Relaxed structures: Fm-3m CaO(100) on Pnma BaBr2(100)

4 cells of CaO(100) on 1 of BaBr2(100), with [001] along [010]; the film is strained by +3.5% and +3.0% in the plane and −1.3% along its normal. The learned potential PET-MAD placed the film on the substrate, for up to three pairs of terminations. DFT then relaxed up to 6 Å on each side of the interface, with the rest of the substrate held and the rest of the film rigid, and the same atoms of each slab alone.

The interface (10 Ba, 20 Br, 32 Ca and 32 O atoms), relaxed in r2SCAN+rVV10:
94
Lattice="4.9392 0 0 0 9.9239 0 0 0 53.76" pbc="T T F"
Br 1.23 3.157 7.369
Br 1.233 9.135 7.628
Ba 3.701 1.277 8.676
Ba 1.237 6.182 8.984
Br 3.708 4.383 9.801
Br 3.709 8.252 10.569
Br 1.233 1.643 11.148
Br 1.234 5.674 12.171
Ba 3.704 3.784 13.017
Ba 1.235 8.746 12.998
Br 3.704 0.692 13.882
Br 3.704 6.655 14.837
Br 1.235 3.269 15.299
Br 1.235 9.232 16.253
Ba 3.704 1.178 17.138
Ba 1.235 6.14 17.119
Br 3.704 4.269 18.003
Br 3.704 8.231 18.957
Br 1.235 1.693 19.42
Br 1.235 5.654 20.374
Ba 1.235 8.746 21.239
Ba 3.704 3.784 21.259
Br 3.705 0.709 22.114
Br 3.706 6.613 23.104
Br 1.236 3.282 23.674
Br 1.235 9.344 24.467
Ba 3.704 1.189 25.361
Ba 1.239 6.201 25.503
Br 3.705 4.173 26.602
Br 3.706 8.073 26.805
O 3.67 1.218 29.834
Ca 3.669 3.732 29.84
Ca 3.669 8.629 29.848
Ca 1.2 1.212 29.898
O 1.2 3.704 29.9
Ca 1.199 6.185 29.933
O 3.667 6.166 29.946
O 1.201 8.658 29.921
O 1.199 1.22 32.187
Ca 3.669 1.218 32.186
Ca 1.199 3.695 32.199
O 3.669 3.684 32.193
O 1.199 6.178 32.211
Ca 3.669 6.177 32.217
Ca 1.199 8.664 32.206
O 3.669 8.671 32.199
Ca 1.199 1.217 34.557
O 3.669 1.217 34.557
O 1.199 3.698 34.557
Ca 3.669 3.698 34.557
Ca 1.199 6.179 34.557
O 3.669 6.179 34.557
O 1.199 8.66 34.557
Ca 3.669 8.66 34.557
O 1.199 1.217 36.922
Ca 3.669 1.217 36.922
Ca 1.199 3.698 36.922
O 3.669 3.698 36.922
O 1.199 6.179 36.922
Ca 3.669 6.179 36.922
Ca 1.199 8.66 36.922
O 3.669 8.66 36.922
Ca 1.199 1.217 39.287
O 3.669 1.217 39.287
O 1.199 3.698 39.287
Ca 3.669 3.698 39.287
Ca 1.199 6.179 39.287
O 3.669 6.179 39.287
O 1.199 8.66 39.287
Ca 3.669 8.66 39.287
O 1.199 1.217 41.652
Ca 3.669 1.217 41.652
Ca 1.199 3.698 41.652
O 3.669 3.698 41.652
O 1.199 6.179 41.652
Ca 3.669 6.179 41.652
Ca 1.199 8.66 41.652
O 3.669 8.66 41.652
Ca 1.202 1.218 44.012
O 3.666 1.215 44.006
O 1.197 3.696 44.006
Ca 3.671 3.699 44.012
Ca 1.202 6.18 44.012
O 3.666 6.177 44.006
O 1.197 8.658 44.006
Ca 3.671 8.661 44.012
O 1.198 1.212 46.31
Ca 3.67 1.216 46.331
Ca 1.2 3.696 46.331
O 3.668 3.693 46.31
O 1.198 6.174 46.31
Ca 3.67 6.177 46.331
Ca 1.2 8.658 46.331
O 3.668 8.655 46.31

The strained slab of Fm-3m CaO(100) alone (32 Ca and 32 O atoms), relaxed in r2SCAN+rVV10:
64
Lattice="4.9392 0 0 0 9.9239 0 0 0 30.24" pbc="T T F"
Ca 1.2 1.221 6.902
O 3.668 1.22 6.917
O 1.198 3.701 6.917
Ca 3.669 3.702 6.902
Ca 1.2 6.183 6.902
O 3.668 6.182 6.917
O 1.198 8.663 6.917
Ca 3.669 8.664 6.902
O 1.199 1.221 9.209
Ca 3.669 1.221 9.22
Ca 1.199 3.702 9.22
O 3.668 3.702 9.209
O 1.199 6.183 9.209
Ca 3.669 6.183 9.22
Ca 1.199 8.664 9.22
O 3.668 8.664 9.209
Ca 1.199 1.221 11.573
O 3.669 1.221 11.573
O 1.199 3.702 11.573
Ca 3.669 3.702 11.573
Ca 1.199 6.183 11.573
O 3.669 6.183 11.573
O 1.199 8.664 11.573
Ca 3.669 8.664 11.573
O 1.199 1.221 13.938
Ca 3.669 1.221 13.938
Ca 1.199 3.702 13.938
O 3.669 3.702 13.938
O 1.199 6.183 13.938
Ca 3.669 6.183 13.938
Ca 1.199 8.664 13.938
O 3.669 8.664 13.938
Ca 1.199 1.221 16.303
O 3.669 1.221 16.303
O 1.199 3.702 16.303
Ca 3.669 3.702 16.303
Ca 1.199 6.183 16.303
O 3.669 6.183 16.303
O 1.199 8.664 16.303
Ca 3.669 8.664 16.303
O 1.199 1.221 18.668
Ca 3.669 1.221 18.668
Ca 1.199 3.702 18.668
O 3.669 3.702 18.668
O 1.199 6.183 18.668
Ca 3.669 6.183 18.668
Ca 1.199 8.664 18.668
O 3.669 8.664 18.668
Ca 1.202 1.222 21.028
O 3.666 1.22 21.023
O 1.196 3.701 21.023
Ca 3.671 3.703 21.028
Ca 1.202 6.184 21.028
O 3.666 6.181 21.023
O 1.196 8.662 21.023
Ca 3.671 8.665 21.028
O 1.198 1.217 23.327
Ca 3.67 1.22 23.347
Ca 1.2 3.701 23.347
O 3.667 3.698 23.327
O 1.198 6.179 23.327
Ca 3.67 6.182 23.347
Ca 1.2 8.663 23.347
O 3.667 8.66 23.327

The interface (10 Ba, 20 Br, 32 Ca and 32 O atoms), relaxed in r2SCAN+rVV10:
94
Lattice="4.9392 0 0 0 9.9239 0 0 0 53.76" pbc="T T F"
Br 3.713 6.532 6.855
Br 1.242 9.693 7.723
Ba 1.242 6.434 8.778
Ba 3.71 1.099 9.163
Br 3.703 4.207 9.734
Br 3.707 8.261 10.792
Br 1.238 1.682 11.346
Br 1.235 5.663 12.136
Ba 3.704 3.784 13.102
Ba 1.235 8.746 13.083
Br 3.704 0.692 13.967
Br 3.704 6.655 14.921
Br 1.235 3.269 15.384
Br 1.235 9.232 16.338
Ba 3.704 1.178 17.223
Ba 1.235 6.14 17.203
Br 3.704 4.269 18.088
Br 3.704 8.231 19.042
Br 1.235 1.693 19.505
Br 1.235 5.654 20.459
Ba 3.704 3.784 21.343
Ba 1.235 8.746 21.324
Br 3.706 0.698 22.279
Br 3.708 6.62 23.133
Br 1.238 3.311 23.633
Br 1.239 9.162 24.734
Ba 1.239 6.05 25.388
Ba 3.713 1.538 25.53
Br 3.709 4.728 26.786
Br 1.243 1.782 27.391
Ca 3.773 0.086 30.416
O 3.769 2.546 30.426
Ca 1.302 2.551 30.37
Ca 3.771 5.026 30.359
O 1.301 5.054 30.39
Ca 1.305 7.54 30.424
O 3.773 7.526 30.387
O 1.304 0.036 30.45
Ca 1.303 0.085 32.725
O 3.773 0.07 32.715
O 1.302 2.561 32.709
Ca 3.772 2.564 32.712
Ca 1.302 5.029 32.701
O 3.772 5.041 32.694
O 1.303 7.51 32.714
Ca 3.772 7.51 32.711
O 1.302 0.074 35.068
Ca 3.772 0.074 35.068
Ca 1.302 2.555 35.068
O 3.772 2.555 35.068
O 1.302 5.036 35.068
Ca 3.772 5.036 35.068
Ca 1.302 7.517 35.068
O 3.772 7.517 35.068
Ca 1.302 0.074 37.433
O 3.772 0.074 37.433
O 1.302 2.555 37.433
Ca 3.772 2.555 37.433
Ca 1.302 5.036 37.433
O 3.772 5.036 37.433
O 1.302 7.517 37.433
Ca 3.772 7.517 37.433
O 1.302 0.074 39.798
Ca 3.772 0.074 39.798
Ca 1.302 2.555 39.798
O 3.772 2.555 39.798
O 1.302 5.036 39.798
Ca 3.772 5.036 39.798
Ca 1.302 7.517 39.798
O 3.772 7.517 39.798
Ca 1.302 0.074 42.162
O 3.772 0.074 42.162
O 1.302 2.555 42.162
Ca 3.772 2.555 42.162
Ca 1.302 5.036 42.162
O 3.772 5.036 42.162
O 1.302 7.517 42.162
Ca 3.772 7.517 42.162
O 1.3 0.072 44.517
Ca 3.774 0.075 44.523
Ca 1.305 2.556 44.523
O 3.769 2.553 44.517
O 1.3 5.034 44.517
Ca 3.774 5.037 44.523
Ca 1.305 7.518 44.523
O 3.769 7.515 44.517
Ca 1.303 0.072 46.842
O 3.771 0.069 46.821
O 1.301 2.55 46.821
Ca 3.773 2.553 46.842
Ca 1.303 5.034 46.842
O 3.771 5.031 46.821
O 1.301 7.512 46.821
Ca 3.773 7.515 46.842
